Relaxed structures from a DFT study of an adlayer of CH3C on Sc/Si-terminated ScSi(010) (axes c < a < b)

They can include metastable forms and reference structures, such as a clean host or a free molecule. Learned potentials proposed many of the starting structures, and made any amorphous part.

A slab (20 C, 30 H, 32 Sc and 32 Si atoms), relaxed in rev-vdW-DF2 with the first 32 atoms held:
114
Lattice="10.8048 0 0 -0.896 10.7675 0 0 0 25" pbc="T T F"
Sc 0.619 0.673 6
Sc 6.022 0.673 6
Sc 3.096 3.365 6
Sc 8.499 3.365 6
Sc 0.171 6.057 6
Sc 5.574 6.057 6
Sc 2.648 8.749 6
Sc 8.051 8.749 6
Si 3.321 0.673 6.562
Si 8.723 0.673 6.562
Si 0.395 3.365 6.562
Si 5.798 3.365 6.562
Si 2.873 6.057 6.562
Si 8.275 6.057 6.562
Si -0.053 8.749 6.562
Si 5.35 8.749 6.562
Si 4.559 2.019 8.182
Si 9.961 2.019 8.182
Si 1.634 4.711 8.182
Si 7.036 4.711 8.182
Si 4.111 7.403 8.182
Si 9.514 7.403 8.182
Si 1.186 10.095 8.182
Si 6.588 10.095 8.182
Sc 1.858 2.019 8.744
Sc 7.26 2.019 8.744
Sc 4.335 4.711 8.744
Sc 9.738 4.711 8.744
Sc 1.41 7.403 8.744
Sc 6.812 7.403 8.744
Sc 3.887 10.095 8.744
Sc 9.289 10.095 8.744
Sc 4.444 2.152 10.864
Sc 1.721 4.583 10.866
Sc 4.198 7.44 10.946
Sc 9.481 7.398 10.913
Sc 6.625 10.052 10.913
Sc 9.951 1.916 11.006
Sc 7.042 4.761 10.987
Sc 1.112 10.051 10.95
Si 6.848 7.428 11.351
Si 9.258 10.011 11.36
Si 7.113 1.977 11.5
Si 9.823 4.718 11.508
Si 1.39 7.25 11.492
Si 3.916 10.261 11.483
Si 1.811 1.935 11.581
Si 4.357 4.793 11.553
Si 2.682 8.747 12.78
Si 8.511 3.302 12.904
Si 3.087 3.385 13.161
Si 0.486 5.696 13.239
Si 8.005 8.711 13.211
Si 5.609 1.031 13.268
Si 5.814 6.371 13.279
Si 0.27 0.25 13.362
Sc 8.396 0.648 13.706
Sc 5.238 9.011 13.736
Sc 2.94 0.374 13.821
Sc 0.21 2.923 13.847
Sc 8.471 5.894 13.804
Sc 3.128 6.311 13.782
Sc 0.141 8.459 13.827
Sc 5.998 3.75 13.861
C 4.291 2.232 14.074
C 1.804 4.491 14.068
C 6.931 7.559 14.326
C 9.076 9.81 14.354
C 6.458 0.161 14.632
C 4.873 5.411 14.627
C -0.404 6.499 14.62
C 2.4 8.845 14.575
C 1.141 1.237 14.725
C 8.144 3.696 14.658
C 1.464 4.188 15.546
C 4.467 2.482 15.577
H 1.257 3.103 15.716
C 7.283 7.196 15.778
H 4.265 8.526 15.835
H 8.074 0.982 15.904
H 5.349 3.124 15.872
H 0.575 4.74 15.871
H 3.322 6.315 15.948
C 0.111 7.012 15.947
H 0.399 8.106 15.949
C 3.212 8.917 15.863
C 8.89 9.888 15.877
H 2.777 0.38 15.978
C 7.001 0.647 15.951
C 1.71 0.738 16.029
H 9.642 2.73 16.047
H 3.603 3.002 16.003
C 8.823 3.49 16.009
C 4.368 5.866 15.962
H 7.098 6.12 15.986
H 8.339 7.398 16.013
H 4.611 1.55 16.14
H 7.885 9.575 16.183
H 9.937 0.147 16.257
H 2.27 4.41 16.259
H 1.04 6.551 16.326
H 3.346 9.945 16.253
H 6.516 1.519 16.404
H 9.269 4.426 16.4
H 4.96 6.65 16.462
H 9.584 9.255 16.459
H 0.295 10.653 16.49
H 6.708 7.743 16.55
H 4.271 5.031 16.68
H 2.751 8.335 16.685
H 6.122 10.61 16.71
H 1.765 1.539 16.793
H 8.107 3.158 16.784
H 10.158 6.934 16.75

A slab (32 Sc and 32 Si atoms), relaxed in rev-vdW-DF2 with the first 32 atoms held:
64
Lattice="10.8048 0 0 -0.896 10.7675 0 0 0 25" pbc="T T F"
Sc 0.619 0.673 6
Sc 6.022 0.673 6
Sc 3.096 3.365 6
Sc 8.499 3.365 6
Sc 0.171 6.057 6
Sc 5.574 6.057 6
Sc 2.648 8.749 6
Sc 8.051 8.749 6
Si 3.321 0.673 6.562
Si 8.723 0.673 6.562
Si 0.395 3.365 6.562
Si 5.798 3.365 6.562
Si 2.873 6.057 6.562
Si 8.275 6.057 6.562
Si -0.053 8.749 6.562
Si 5.35 8.749 6.562
Si 4.559 2.019 8.182
Si 9.961 2.019 8.182
Si 1.634 4.711 8.182
Si 7.036 4.711 8.182
Si 4.111 7.403 8.182
Si 9.514 7.403 8.182
Si 1.186 10.095 8.182
Si 6.588 10.095 8.182
Sc 1.858 2.019 8.744
Sc 7.26 2.019 8.744
Sc 4.335 4.711 8.744
Sc 9.738 4.711 8.744
Sc 1.41 7.403 8.744
Sc 6.812 7.403 8.744
Sc 3.887 10.095 8.744
Sc 9.289 10.095 8.744
Sc 4.559 2.018 10.939
Sc 9.962 2.019 10.939
Sc 1.634 4.71 10.939
Sc 7.036 4.711 10.938
Sc 4.11 7.403 10.939
Sc 9.512 7.402 10.938
Sc 1.187 10.094 10.939
Sc 6.587 10.094 10.939
Si 1.858 2.018 11.495
Si 7.26 2.019 11.495
Si 4.335 4.711 11.494
Si 9.738 4.71 11.498
Si 1.409 7.403 11.495
Si 6.811 7.403 11.495
Si 3.887 10.095 11.499
Si 9.289 10.095 11.494
Si 0.618 0.672 13.154
Si 6.023 0.675 13.158
Si 3.097 3.365 13.154
Si 8.497 3.362 13.157
Si 0.172 6.058 13.159
Si 5.572 6.056 13.155
Si 2.646 8.746 13.158
Si 8.052 8.748 13.154
Sc 3.321 0.672 13.575
Sc 8.723 0.671 13.572
Sc 0.397 3.363 13.574
Sc 5.796 3.365 13.572
Sc 2.873 6.057 13.573
Sc 8.273 6.057 13.573
Sc -0.053 8.75 13.571
Sc 5.348 8.749 13.575
